Relaxed structures: amorphous Si59Al41 oxynitride with 51% N

A learned potential made each cell by melting and quenching, and DFT then relaxed it at 0 K.

A cell of the glass, with its volume free (Al17N31O29Si25), relaxed in r2SCAN+rVV10:
102
Lattice="10.6079 0 0 0 10.6079 0 0 0 10.6079" pbc="T T T"
Si 0.257 1.763 0.06
N 6.101 4.567 0.244
O 3.547 5.732 0.25
Al 7.55 5.769 0.372
Si 3.35 7.327 0.608
O 6.411 1.743 0.749
O 4.885 7.857 0.763
Si 10.437 4.75 0.898
N 9.675 0.967 0.966
Al 7.903 0.346 1.125
Si 5.218 0.539 1.092
Si 4.627 4.815 1.081
O 1.432 1.892 1.251
O 3.898 3.349 1.323
N 6.323 9.922 1.34
N 8.95 4.921 1.647
N 7.305 7.156 1.623
Si 6.108 8.304 1.716
O 0.858 4.375 2.147
O 2.741 7.442 2.095
O 4.172 0.974 2.234
Si 9.944 0.7 2.637
Si 1.09 2.803 2.572
N 4.887 5.445 2.641
Si 3.878 2.51 2.724
Al 8.13 6.138 2.829
N 8.417 0.08 2.864
Al 3.973 6.913 3.202
N 10.215 2.289 3.34
Al 9.129 3.822 3.324
O 5.234 8.305 3.33
O 0.54 10.451 3.389
N 2.391 2.606 3.611
N 7.476 4.508 3.745
N 5.101 2.969 3.817
Si 5.784 4.559 3.805
O 8.965 6.56 4.263
N 6.01 0.309 4.378
Si 7.738 10.544 4.355
Si 5.811 9.239 4.631
O 3.411 6.615 4.817
N 7.414 8.907 4.896
Si 5.289 1.723 5.001
Si 0.726 9.995 4.959
N 9.685 4.034 5.239
O 5.755 5.516 5.159
Si 2.279 2.134 5.264
N 2.142 9.114 5.339
N 8.616 0.83 5.436
Al 8.135 5.149 5.424
Al 8.856 7.915 5.356
O 10.136 9.044 5.393
Al 9.87 2.146 5.454
N 3.72 1.293 5.589
Si 2.275 7.448 5.734
O 1.018 6.428 5.771
N 0.962 1.07 5.87
O 4.84 9.093 5.959
O 1.896 3.614 6.129
O 6.164 2.462 6.159
Al 0.425 4.847 6.203
Al 3.373 10.192 6.194
Al 4.45 5.866 6.27
O 8.372 6.639 6.588
Si 8.365 0.584 7.074
N 4.333 4.286 7.152
N 3.286 7.256 7.162
O 9.13 2.034 7.438
Si 5.81 3.465 7.401
N 7.288 4.463 7.394
Al 4.896 8.098 7.437
O 5.93 6.736 7.489
O 6.852 0.247 7.553
Si 2.788 3.868 7.671
O 9.263 10.017 7.807
Al 1.465 0.949 7.931
O 10.173 4.501 7.867
Si 7.438 6.143 7.859
N 3.077 10.442 8.02
Al 8.696 3.513 8.23
O 0.317 7.405 8.253
N 2.47 2.417 8.42
N 1.978 5.142 8.413
Al 2.038 7.017 8.548
N 5.567 2.506 8.849
O 5.237 9.031 8.836
Al 3.96 1.553 8.89
Si 0.572 4.693 9.203
Al 6.347 10.439 9.153
N 0.321 0.67 9.343
N 8.243 6.477 9.326
Si 3.66 9.551 9.376
Si 9.585 10.174 9.421
Si 9.878 7.205 9.487
O 8.04 3.128 9.785
N 2.76 8.194 9.877
O 7.966 10.534 9.932
O 9.764 8.712 10.135
N 4.462 0.298 10.181
Si 6.492 3.035 10.215
N 0.114 3.472 10.303
N 0.166 5.975 10.348

A cell of the glass, with its volume free (Al17N29O28Si23), relaxed in r2SCAN+rVV10:
97
Lattice="10.3906 0 0 0 10.3906 0 0 0 10.3906" pbc="T T T"
N 6.3 5.55 0.019
N 9.853 2.27 0.132
Al 1.799 5.447 0.21
O 3.799 9.593 0.226
Si 0.43 0.855 0.301
Si 7.322 4.23 0.272
Al 6.636 7.364 0.447
Si 9.497 6.084 0.478
Al 9.141 8.554 0.488
N 3.938 2.233 0.596
O 1.776 3.694 0.57
Si 5.514 1.796 0.824
O 9.915 10.044 0.832
N 8.828 4.606 1.054
N 6.596 3.06 1.272
O 7.489 8.776 1.259
O 1.291 1.331 1.613
Si 9.685 3.207 1.649
N 9.964 7.263 1.626
Al 3.855 5.723 1.795
O 2.106 6.402 1.778
O 5.129 7.152 1.814
Al 2.733 2.804 1.952
N 6.086 0.861 2.337
Si 0.908 7.29 2.6
O 0.508 3.711 2.686
Al 7.277 9.737 2.68
N 8.738 2.29 2.844
Si 7.008 2.359 2.757
N 3.76 4.252 2.888
Al 1.585 0.322 2.96
N 1.469 8.841 3.064
O 4.033 9.386 3.107
O 3.035 1.414 3.241
Si 5.031 8.001 3.219
Al 4.593 0.653 3.416
O 8.601 10.194 3.684
N 6.415 8.651 3.87
Si 9.21 1.207 4.139
N 6.088 2.861 4.126
O 0.674 6.442 4.071
N 3.73 7.264 4.148
Si 2.763 8.664 4.104
Si 4.818 4.119 4.185
Al 0.376 4.602 4.183
O 0.507 0.818 4.345
N 5.664 5.552 4.746
N 9.143 4.92 4.937
O 4.984 0.627 5.203
Al 7.423 5.517 5.332
Si 4.541 6.599 5.507
Al 9.752 6.657 5.546
Si 6.966 8.48 5.52
N 2.578 9.66 5.459
N 8.682 1.83 5.606
Si 5.473 2.179 5.603
O 0.914 3.68 5.645
N 4.223 3.315 5.679
N 8.022 7.204 5.689
Si 1.122 0.122 5.834
Al 9.105 3.563 6.146
N 5.283 8.081 6.191
Al 4.217 9.796 6.319
O 3.521 5.72 6.43
O -0.001 9.573 6.425
N 7.504 9.716 6.592
O 7.483 4.329 6.742
Si 7.754 0.994 6.82
O 1.478 1.385 6.769
N 6.343 1.982 7.038
O 0.262 6.792 7.022
Si 1.224 2.965 7.085
Si 3.775 4.206 7.062
Al 9.146 9.579 7.66
O 10.046 3.184 7.761
Si 6.594 3.483 7.861
N 2.496 3.572 8.01
Al 5.288 8.163 8.013
N 4.24 9.788 8.141
N 8.715 0.909 8.254
N 5.076 4.151 8.252
O 4.691 6.706 8.507
Si 0.488 7.292 8.541
O 1.893 8.063 8.789
O 9.714 8.492 8.928
Si 9.062 2.371 9.024
N 7.668 3.379 9.172
Al 2.603 9.557 9.272
Si 4.954 5.448 9.42
O 1.422 0.445 9.49
O 6.087 8.606 9.549
N 0.346 6.002 9.684
Si 5.06 9.943 9.674
Al 3.14 3.375 9.807
O 5.999 0.82 9.988
O 8.295 6.997 10.223
N 3.599 5.219 10.369

A cell of the glass, with its volume free (Al16N30O29Si25), relaxed in r2SCAN+rVV10:
100
Lattice="10.6377 0 0 0 10.6377 0 0 0 10.6377" pbc="T T T"
Si 1.825 0.391 0.06
O 9.17 4.08 0.174
N 3.805 3.617 0.425
O 7.368 8.125 0.432
Al 4.271 9.976 0.616
N 6.053 10.448 0.617
Al 9.831 0.961 0.709
O 5.928 2.306 0.75
O 0.931 1.498 0.995
O 3.537 6.2 1.042
O 1.19 7.445 1.022
O 9.188 6.393 1.248
N 2.459 9.934 1.167
Si 4.642 2.774 1.645
Si 8.79 4.822 1.564
N 5.048 8.348 1.564
O 7.186 4.871 1.828
Al 6.638 9.258 1.805
N 9.323 0.164 2.22
Si 4.25 7.054 2.224
Al 1.812 2.079 2.426
O 1.654 3.773 2.452
N 3.628 1.637 2.599
Si 1.301 7.35 2.627
O 5.186 3.623 2.908
N 9.569 4.167 2.895
Al 2.388 9.531 2.896
Si 6.178 4.874 3.122
O 5.236 6.176 3.127
N 2.986 7.691 3.188
O 0.815 6.03 3.344
Si 0.539 4.42 3.38
Si 8.229 0.371 3.503
N 0.706 8.732 3.476
N 7.028 9.83 3.464
Al 10.57 10.398 3.474
N 0.983 1.22 3.858
Si 3.717 1.058 4.2
N 7.807 1.905 4.196
Al 8.554 3.626 4.3
N 7.055 4.739 4.506
N 3.169 10.046 4.501
O 5.256 0.948 4.797
Si 3.514 8.258 4.843
O 9.318 10.475 4.758
Al 6.015 9.726 4.923
N 0.602 3.815 4.999
Si 1.134 2.231 5.255
Al 0.602 7.954 5.294
N 5.136 8.192 5.295
Si 6.652 1.688 5.4
O 2.844 1.781 5.484
O 10.135 6.734 5.711
N 2.335 7.614 5.877
O 8.813 4.236 6.114
Al 2.165 0.014 6.233
O 6.95 0.179 6.19
Si 7.131 4.555 6.163
Al 10.423 5.094 6.182
O 0.652 9.528 6.233
Al 9.904 10.633 6.397
N 6.502 2.919 6.508
N 0.62 1.371 6.737
Al 5.683 7.338 6.846
N 6.51 5.734 7.232
O 0.865 5.048 7.497
Si 2.516 8.114 7.499
N 3.176 9.807 7.499
O 4.094 7.528 7.821
N 8.962 9.999 7.83
Si 7.273 10.306 7.83
N 6.218 8.933 7.862
Si 6.129 2.575 8.158
Si 4.563 9.168 8.227
O 4.576 2.839 8.369
Si 0.482 1.872 8.457
O 9.69 2.663 8.568
N 6.546 0.991 8.735
N 1.305 8.063 8.726
Al 10.437 9.337 8.786
Si 1.485 4.659 8.894
Si 6.751 5.394 8.932
N 1.644 2.954 9.038
N 7.154 3.71 9.018
O 2.996 5.256 9.184
O 8.085 6.274 9.385
N 0.491 0.327 9.522
Al 3.376 2.612 9.573
Si 8.579 3.043 9.718
O 4.402 8.911 9.819
O 0.625 5.592 9.975
N 5.507 5.965 9.967
O 3.279 0.914 10.123
Si 0.799 7.185 10.103
O 9.897 8.054 10.066
Si 4.021 5.194 10.476
Al 5.621 7.728 10.527
Si 6.725 1.129 10.561
N 8.36 1.599 10.581
Si 8.593 7.175 10.612

A cell of the glass, with its volume free (Al17N29O28Si23), relaxed in r2SCAN+rVV10:
97
Lattice="10.3216 0 0 0 10.3216 0 0 0 10.3216" pbc="T T T"
Al 7.366 5.247 0.053
N 9.066 9.056 0.329
O 4.213 6.333 0.554
Al 6.058 1.87 0.721
N 1.793 2.428 0.67
Si 4.497 9.898 0.696
Si 2.877 7.337 0.825
Al 3.531 2.682 0.874
N 6.196 9.562 0.872
N 9.177 6.327 1.058
Si 0.356 5.55 1.243
N 4.395 1.147 1.369
N 9.367 2.034 1.497
N 3.389 8.801 1.528
O 1.629 6.607 1.573
N 6.578 5.513 1.664
O 4.134 4.02 1.815
Si 4.94 5.413 1.827
Al 9.75 9.37 1.994
Al 0.682 2.622 2.078
O 1.018 9.964 2.244
N 6.63 2.16 2.388
O 0.178 4.409 2.431
Al 7.905 6.47 2.508
Si 6.739 9.537 2.493
Si 8.229 1.714 2.743
Si 2.379 9.365 2.818
N 8.307 10.247 2.861
O 4.259 6.303 2.99
O 7.162 8.005 3.048
Al 5.044 1.463 3.174
N 9.793 7.977 3.327
O 3.059 0.281 3.605
O 1.438 2.452 3.644
N 5.686 10.138 3.66
N 2.26 7.991 3.906
O 8.324 5.623 4.042
N 8.883 2.471 4.104
Al 9.626 4.245 4.158
Si 3.694 7.122 4.241
Al 8.449 8.836 4.172
Si 0.669 7.453 4.352
Si 2.419 1.513 4.493
O 0.708 5.76 4.624
N 4.018 2.312 4.681
N 4.962 7.936 5.03
Si 5.807 9.432 5.176
O 6.381 2.785 5.409
Al 4.955 4.036 5.497
N 3.595 5.857 5.542
O 1.456 0.596 5.559
Si 8.064 2.651 5.581
Si 7.901 5.464 5.692
N 7.518 9.252 5.652
Al 1.861 5.277 5.872
N 0.365 8.105 5.944
N 8.818 4.101 5.988
N 6.183 5.457 5.959
Al 5.084 1.684 6.121
Si 5.03 6.716 6.176
O 1.946 3.614 6.308
Si 0.881 9.692 6.487
N 5.147 10.293 6.481
O 7.998 1.462 6.72
N 8.409 6.634 6.832
Si 8.148 10.181 6.926
N 4.529 3.111 7.222
Si 10.008 7.056 7.173
O 9.765 10.046 7.23
O 0.968 5.928 7.285
O 2.143 9.305 7.439
Si 2.82 3.328 7.613
N 5.274 7.428 7.742
Al 6.923 6.434 7.952
Al 5.374 9.333 7.981
O 7.231 9.673 8.294
O 2.235 2.057 8.39
N 3.256 4.762 8.616
Si 4.912 3.923 8.704
O 10.119 7.381 8.799
Al 1.658 5.871 8.932
N 5.966 5.17 8.992
Si 2.574 9.23 8.99
Al 4.362 6.388 9.05
O 10.049 1.87 9.249
N 4.192 9.708 9.333
N 2.594 7.477 9.427
O 7.649 6.921 9.502
Si 1.287 1.563 9.657
O 1.541 10.249 9.734
O 4.949 2.834 9.915
O 7.496 1.398 10.017
O 8.281 3.842 9.95
Al 7.615 9.92 10.047
O 0.789 4.998 10.119
Si 9.082 7.496 10.105
Si 8.871 2.386 10.253

A cell of the glass, with its volume free (Al17N31O29Si25), relaxed in r2SCAN+rVV10:
102
Lattice="10.49 0 0 0 10.49 0 0 0 10.49" pbc="T T T"
Si 4.848 4.77 0.142
Al 2.509 6.803 0.409
O 7.783 2.509 0.537
O 0.958 5.529 0.603
N 8.19 7.338 0.728
Si 1.992 10.032 0.692
O 6.211 4.913 0.934
N 8.756 10.281 0.854
N 3.434 0.381 1.073
Si 1.812 4.175 1.054
N 3.325 5.071 1.13
Al 7.839 5.455 1.321
Si 5.009 10.313 1.39
Si 8.63 8.741 1.501
Al 7.941 1.265 1.718
O 5.911 1.258 1.827
O 9.215 4.38 1.918
O 1.188 9.627 2.037
N 2.789 7.427 2.198
O 1.056 3.329 2.331
O 3.679 2.686 2.549
O 5.463 9.343 2.62
Si 3.367 5.936 2.727
Si 5.143 2.199 3.043
Si 9.826 3.366 2.987
N 7.373 5.845 3.1
Si 2.124 8.738 3.067
N 8.935 1.909 3.192
N 8.945 8.41 3.155
O 4.835 5.924 3.295
Al 2.398 3.325 3.662
O 2.441 5.052 3.689
Si 8.388 6.892 3.793
O 3.065 9.81 3.81
N 5.997 3.376 3.887
Si 6.097 5.085 3.863
O 7.407 10.408 3.904
Si 5.839 9.9 4.15
O 9.796 6.212 4.181
N 1.016 8.312 4.248
N 5.066 0.977 4.332
O 10.318 3.778 4.528
Si 9.973 8.956 4.466
Si 8.521 0.982 4.618
Al 3.275 0.716 4.787
N 2.551 2.336 5.127
N 9.805 10.48 5.245
O 7.746 7.399 5.265
Al 5.988 2.239 5.439
Si 10.226 5.183 5.375
O 6.002 5.495 5.485
N 5.435 8.828 5.46
Si 1.285 7.579 5.727
N 7.648 1.607 5.93
N 1.111 5.954 6.02
O 2.828 7.958 6.128
N 9.981 8.183 6.199
Al 6.199 7.252 6.271
O 3.388 0.011 6.442
Si 4.059 8.986 6.456
N 9.005 5.35 6.563
Si 8.716 7.039 6.627
Si 3.095 2.844 6.656
N 4.863 2.812 6.765
Al 4.975 4.771 6.804
O 3.176 4.499 6.922
Si 10.084 9.88 6.931
O 4.754 6.551 7.192
Si 7.767 1.204 7.618
Al 1.881 5.46 7.577
N 1.099 9.556 7.686
N 2.005 2.148 7.834
N 7.52 7.286 7.784
Al 2.348 0.373 7.931
Al 7.905 4.645 7.87
N 9.089 0.163 8.068
O 6.163 4.635 8.083
N 4.5 8.801 8.162
N 6.242 0.798 8.29
N 7.819 2.808 8.324
Al 5.822 2.777 8.476
N 0.754 4.481 8.519
Si 4.142 7.152 8.583
N 2.465 6.769 8.782
Al 1.2 8.164 8.854
Si 5.17 10.208 8.946
Si 0.988 2.919 8.965
O 3.739 0.62 9.061
O 10.158 7.228 9.146
Al 8.284 7.06 9.431
N 8.583 4.988 9.726
Al 10.367 5.501 9.665
N 10.082 2.36 9.757
Si 8.595 3.167 9.821
Al 9.771 0.524 9.869
N 4.702 3.239 9.898
O 4.729 6.359 9.896
O 1.053 0.295 10.12
Al 3.556 1.914 10.374
O 2.036 2.962 10.443
O 2.077 8.545 10.397
O 5.594 9.739 10.478

A cell of the glass, with its volume free (Al16N28O28Si23), relaxed in r2SCAN+rVV10:
95
Lattice="10.1859 0 0 0 10.1859 0 0 0 10.1859" pbc="T T T"
O 3.013 0.589 0.033
O 0.818 6.871 0.263
Al 9.515 0.928 0.643
N 7.745 0.081 0.74
O 3.876 5.701 0.743
Si 10.123 8.256 0.698
Si 4.229 1.47 0.788
N 1.254 3.901 0.78
Al 0.033 5.296 0.788
Si 3.566 7.366 0.905
N 6.875 4.196 0.954
O 0.665 9.721 0.994
Al 5.814 5.796 1.092
O 3.527 2.941 1.205
O 5.06 7.437 1.778
Al 2.325 10.12 1.793
N 4.191 0.49 2.137
Si 2.045 3.106 2.063
O 9.156 5.213 2.13
O 9.477 7.856 2.089
N 2.763 8.186 2.199
O 9.117 1.463 2.353
Si 7.733 4.543 2.351
Al 7.563 0.412 2.491
N 1.591 1.563 2.578
O 6.447 5.543 2.878
O 2.326 4.316 3.112
Si 4.087 7.737 3.224
N 6.395 1.325 3.544
Si 0.148 1.505 3.498
O 7.532 9.027 3.521
O 7.92 3.552 3.597
Si 4.865 0.58 3.658
Al 9.264 8.491 3.655
N 4.094 6.165 4.087
N 10.103 10.098 4.133
N 4.859 8.961 4.172
Si 5.672 5.515 4.38
Si 6.91 2.646 4.475
Si 2.747 5.077 4.478
N 0.152 2.758 4.656
Si 6.456 8.54 4.72
N 5.64 3.812 4.869
N 4.05 1.28 4.963
O 1.549 6.048 5.007
N 6.621 6.812 5.087
O 9.199 7.487 5.072
Si 4.376 2.857 5.642
N 2.989 3.828 5.641
N 1.856 8.757 5.608
Si 0.606 9.898 5.637
N 7.914 2.128 5.806
Si 8.153 6.474 5.829
Al 1.518 2.776 5.87
Si 9.268 3.265 5.939
Al 3.245 10.054 5.887
N 6.753 9.563 6.052
O 1.689 0.97 6.202
N 8.795 4.91 6.171
Si 1.645 7.175 6.183
Si 7.898 0.597 6.589
N 9.494 10.067 6.874
O 4.938 2.363 7.106
O 2.942 6.827 7.131
N 0.248 2.894 7.286
N 4.151 9.554 7.434
N 0.504 7.007 7.487
N 8.106 7.062 7.525
Si 5.876 9.725 7.543
O 5.457 6.288 7.727
Al 9.388 5.645 7.795
Al 0.502 1.025 7.929
Al 4.305 7.576 7.926
Al 9.511 8.4 7.883
N 7.066 0.64 8.106
O 1.329 9.701 8.329
O 6.708 3.794 8.468
Si 6.704 6.966 8.502
Si 5.299 2.96 8.571
O 5.99 8.477 8.62
O 1.775 4.926 8.834
Al 1.827 6.681 8.755
Al 2.922 9.613 8.917
O 4.064 3.828 8.978
Al 0.528 3.492 9.13
N 9.236 4.707 9.396
N 3.232 7.838 9.499
O 0.368 1.699 9.57
O 9.248 8.517 9.574
Si 7.742 3.875 9.732
Si 7.063 1.046 9.772
N 5.473 1.724 9.844
O 8.202 2.29 9.877
O 6.8 6.519 10.021
Al 2.947 4.352 10.14
